Relaxed point defects in KSi2P3 (C2/c)

Each is one defect in a periodic cell, named by the atoms that it adds and removes. Nearby atoms may have rearranged, and its site needn't be the most stable one. Unless it was free, the lattice is the bulk crystal's, which may come from another functional.

Sc in place of one Si atom (K16P48ScSi31, charge -1), loosely relaxed in r2SCAN:
96
Lattice="0 -10.1688 0 -10.1701 0 0.0014 2.5419 0 -20.9968" pbc="T T T"
P -1.917 -8.269 -19.655
P -4.459 -5.724 -19.653
K -6.99 -8.269 -19.599
K 0.633 -5.732 -19.585
P -7.002 -3.182 -19.649
K -1.901 -3.195 -19.59
K -4.435 -0.65 -19.599
P 0.627 -0.642 -19.649
Si -0.643 -9.534 -18.343
Si -3.187 -6.997 -18.346
Si -5.726 -4.451 -18.342
Si 1.9 -1.911 -18.341
P -4.518 -8.329 -17.117
P 0.692 -8.201 -17.11
P -7.057 -5.784 -17.107
P -1.85 -5.661 -17.124
P 0.568 -3.245 -17.118
P -4.393 -3.116 -17.11
P -1.972 -0.7 -17.107
P -6.933 -0.573 -17.121
Si 1.896 -9.551 -15.742
Si -3.173 -9.516 -15.737
Si -5.704 -6.983 -15.738
Si -0.659 -7 -15.74
Si -3.189 -4.468 -15.743
Si -8.257 -4.433 -15.736
Si -5.744 -1.914 -15.739
Si -0.618 -1.899 -15.739
P -7.071 -8.185 -14.386
P 0.707 -5.796 -14.385
P -4.528 -5.64 -14.35
P -1.985 -3.102 -14.39
P -4.382 -0.707 -14.383
P 0.557 -0.557 -14.351
P -1.83 -8.341 -14.348
P -6.915 -3.257 -14.348
Si -5.727 -9.527 -13.168
Si -3.178 -6.989 -13.155
Si -0.638 -4.445 -13.177
Si -8.262 -1.905 -13.154
P -4.459 -8.258 -11.861
K 0.651 -8.266 -11.871
K -6.984 -5.721 -11.874
P -1.898 -5.71 -11.865
K -4.436 -3.162 -11.895
P 0.626 -3.181 -11.866
P -6.991 -0.627 -11.857
K -1.914 -0.633 -11.899
P -0.801 -9.406 -9.163
P -5.868 -4.218 -9.178
P -3.148 -1.889 -9.165
P -8.213 -7.01 -9.144
K -3.136 -6.926 -9.109
K -8.351 -1.891 -9.093
K -5.66 -9.579 -9.05
K -0.572 -4.479 -9.034
Si 0.627 -8.277 -7.864
Si -6.955 -5.666 -7.869
Si -4.451 -3.116 -7.857
Si -1.921 -0.618 -7.824
P -5.427 -6.94 -6.855
P -8.271 -9.783 -6.818
P -3.048 -4.465 -6.704
P -0.659 -6.899 -6.619
P -8.324 -4.392 -6.585
P -0.588 -1.998 -6.603
P -5.741 -1.782 -6.581
P -3.25 -9.486 -6.546
Si -4.368 -5.677 -5.367
Si -1.848 -8.257 -5.266
Sc -6.958 -8.234 -5.334
Si -6.943 -3.17 -5.269
Si -9.518 -0.642 -5.3
Si -9.529 -5.719 -5.169
Si -1.943 -3.176 -5.249
Si -4.406 -0.664 -5.121
P -3.237 -7.044 -3.955
P -5.739 -4.556 -3.951
P -0.666 -9.608 -3.897
P -0.616 -4.371 -3.87
P -8.308 -1.977 -3.911
P -3.084 -1.898 -3.798
P -5.531 -9.548 -3.686
P -8.27 -6.8 -3.688
Si -1.932 -5.749 -2.652
Si -9.556 -8.261 -2.612
Si -4.47 -3.242 -2.635
Si -6.976 -0.686 -2.614
K -5.713 -6.984 -1.489
K -0.608 -1.897 -1.475
K -3.171 -9.578 -1.438
K -8.332 -4.452 -1.442
P -8.296 -9.589 -1.317
P -0.772 -7.089 -1.306
P -3.214 -4.517 -1.32
P -5.828 -2.086 -1.301

Sc in place of one Si atom (K16P48ScSi31, charge +1), loosely relaxed in r2SCAN:
96
Lattice="0 -10.1688 0 -10.1701 0 0.0014 2.5419 0 -20.9968" pbc="T T T"
P -2.215 -8.4 -19.751
P -4.653 -5.754 -19.709
K 0.773 -5.55 -19.746
K -1.973 -3.176 -19.679
P 0.612 -0.611 -19.66
K -7.057 -8.304 -19.594
K -4.48 -0.679 -19.622
P -6.935 -2.996 -19.548
Si -0.754 -9.479 -18.456
Si -3.402 -7.07 -18.429
Si -5.769 -4.445 -18.31
Si 1.795 -1.874 -18.277
P 0.52 -7.91 -17.52
P -2.122 -5.533 -17.345
P 0.562 -3.453 -17.237
P -1.943 -0.753 -17.17
P -4.503 -3.056 -17.067
P -4.614 -8.422 -17.044
P -6.99 -5.872 -17.049
P -7.61 -0.65 -16.395
Si -0.837 -6.818 -16.108
Si -0.625 -2.101 -15.905
Si -3.152 -9.61 -15.775
Si -8.223 -4.519 -15.766
Si -3.25 -4.419 -15.737
Si -5.639 -6.992 -15.594
Si -5.831 -1.953 -15.604
Sc 1.19 -8.647 -15.214
P 1.023 -0.977 -14.848
P -1.666 -8.332 -14.583
P 0.604 -5.897 -14.594
P -1.918 -3.149 -14.411
P -4.358 -0.761 -14.358
P -4.374 -5.688 -14.278
P -6.843 -3.459 -14.285
P -6.86 -7.996 -14.042
Si -0.588 -4.537 -13.19
Si -5.593 -9.549 -13.084
Si -2.992 -7.091 -13.15
Si -8.119 -2.057 -13.099
P 0.665 -3.259 -11.876
K -4.361 -3.197 -11.851
K -1.731 -0.776 -11.868
P -4.059 -8.513 -11.83
P -1.803 -5.768 -11.837
K -6.877 -5.701 -11.768
P -6.986 -0.638 -11.841
K 0.633 -8.161 -11.682
K -5.673 -9.515 -9.059
P -0.609 -9.526 -9.118
P -8.221 -6.968 -9.107
P -5.698 -4.421 -9.114
P -3.15 -1.882 -9.133
K -3.157 -6.972 -9.033
K -0.608 -4.431 -9.016
K -8.237 -1.895 -9.029
Si 0.663 -8.245 -7.82
Si -6.964 -5.691 -7.802
Si -4.42 -3.148 -7.822
Si -1.89 -0.616 -7.815
P -8.157 -9.591 -6.633
P -3.239 -9.433 -6.615
P -5.622 -7.043 -6.605
P -0.695 -6.889 -6.645
P -3.077 -4.503 -6.635
P -8.323 -4.347 -6.608
P -0.544 -1.96 -6.607
P -5.779 -1.797 -6.642
Si -1.875 -8.231 -5.262
Si -9.527 -5.711 -5.254
Si -4.427 -5.674 -5.255
Si -6.959 -3.14 -5.26
Si -9.514 -0.591 -5.256
Si -4.441 -0.622 -5.253
Si -6.991 -8.239 -5.25
Si -1.91 -3.155 -5.25
P -0.688 -9.571 -3.882
P -5.644 -9.443 -3.882
P -3.228 -7.031 -3.895
P -8.188 -6.901 -3.874
P -5.774 -4.484 -3.882
P -0.561 -4.362 -3.886
P -8.313 -1.941 -3.892
P -3.101 -1.812 -3.873
Si -9.523 -8.242 -2.66
Si -1.896 -5.702 -2.667
Si -4.444 -3.146 -2.666
Si -6.986 -0.606 -2.66
K -3.2 -9.485 -1.463
K -5.745 -6.929 -1.482
K -8.297 -4.384 -1.474
K -0.641 -1.863 -1.456
P -0.631 -6.975 -1.354
P -3.172 -4.424 -1.365
P -5.717 -1.881 -1.353
P -8.259 -9.512 -1.345

Sc in place of one Si atom (K16P48ScSi31, atomic moments summing to 0.5 μB), loosely relaxed in r2SCAN:
96
Lattice="0 -10.1688 0 -10.1701 0 0.0014 2.5419 0 -20.9968" pbc="T T T"
P -1.915 -8.257 -19.654
P -4.455 -5.71 -19.653
P 0.627 -0.628 -19.652
K -6.995 -8.245 -19.559
P -6.999 -3.171 -19.643
K -1.923 -3.155 -19.563
K -4.454 -0.631 -19.563
K 0.618 -5.699 -19.547
Si -0.642 -9.524 -18.341
Si -3.183 -6.984 -18.343
Si -5.724 -4.443 -18.336
Si 1.899 -1.896 -18.339
P -4.514 -8.316 -17.115
P 0.695 -8.194 -17.107
P -7.053 -5.776 -17.101
P -1.847 -5.65 -17.119
P 0.571 -3.234 -17.114
P -4.39 -3.108 -17.108
P -1.969 -0.69 -17.105
P -6.932 -0.564 -17.116
Si -3.169 -9.506 -15.737
Si 1.898 -9.544 -15.735
Si -5.698 -6.974 -15.732
Si -0.654 -6.992 -15.739
Si -3.186 -4.459 -15.739
Si -8.254 -4.424 -15.734
Si -5.74 -1.907 -15.737
Si -0.616 -1.89 -15.736
P -7.064 -8.18 -14.382
P 0.713 -5.791 -14.384
P -1.979 -3.097 -14.386
P -4.376 -0.7 -14.384
P -1.822 -8.336 -14.347
P -4.519 -5.635 -14.342
P -6.908 -3.253 -14.346
P 0.562 -0.555 -14.343
Si -5.721 -9.525 -13.167
Si -3.167 -6.987 -13.151
Si -0.63 -4.442 -13.177
Si -8.254 -1.905 -13.15
P -4.451 -8.258 -11.857
K 0.667 -8.266 -11.89
K -6.983 -5.746 -11.895
P -1.883 -5.709 -11.858
K -4.43 -3.163 -11.934
P 0.638 -3.189 -11.861
P -6.984 -0.623 -11.852
K -1.912 -0.644 -11.941
P -0.784 -9.438 -9.167
K -3.13 -6.933 -9.16
P -5.857 -4.257 -9.196
K -8.355 -1.904 -9.164
P -3.105 -1.948 -9.174
K -5.593 -9.638 -9.087
P -8.055 -7.19 -9.001
K -0.525 -4.528 -9.04
Si -4.417 -3.176 -7.88
Si 0.626 -8.382 -7.832
Si -6.859 -5.69 -7.845
Si -1.901 -0.663 -7.832
P -8.26 -9.924 -6.814
P -5.328 -6.973 -6.833
P -3.032 -4.505 -6.67
P -5.773 -1.844 -6.682
P -3.227 -9.482 -6.608
P -0.609 -6.943 -6.558
P -8.307 -4.46 -6.554
P -0.576 -2.029 -6.591
Sc -7.429 -7.814 -5.78
Si -4.366 -5.689 -5.318
Si -6.933 -3.188 -5.279
Si -1.992 -3.129 -5.252
Si 0.638 -0.684 -5.264
Si -4.493 -0.631 -5.26
Si -1.857 -8.299 -5.243
Si 0.609 -5.686 -5.081
P -5.928 -9.435 -4.183
P -0.657 -9.619 -3.865
P -3.257 -7.089 -3.919
P -5.743 -4.542 -3.926
P -8.282 -1.992 -3.893
P -3.166 -1.801 -3.855
P -0.688 -4.328 -3.835
P -8.281 -6.758 -3.615
Si -4.475 -3.177 -2.659
Si -6.98 -0.57 -2.657
Si -9.582 -8.231 -2.579
Si -1.977 -5.751 -2.593
K -3.243 -9.572 -1.437
K -5.764 -7.014 -1.449
K -8.244 -4.351 -1.39
P -5.723 -1.87 -1.357
K -0.659 -1.89 -1.41
P -8.293 -9.55 -1.314
P -0.811 -7.086 -1.265
P -3.261 -4.467 -1.316
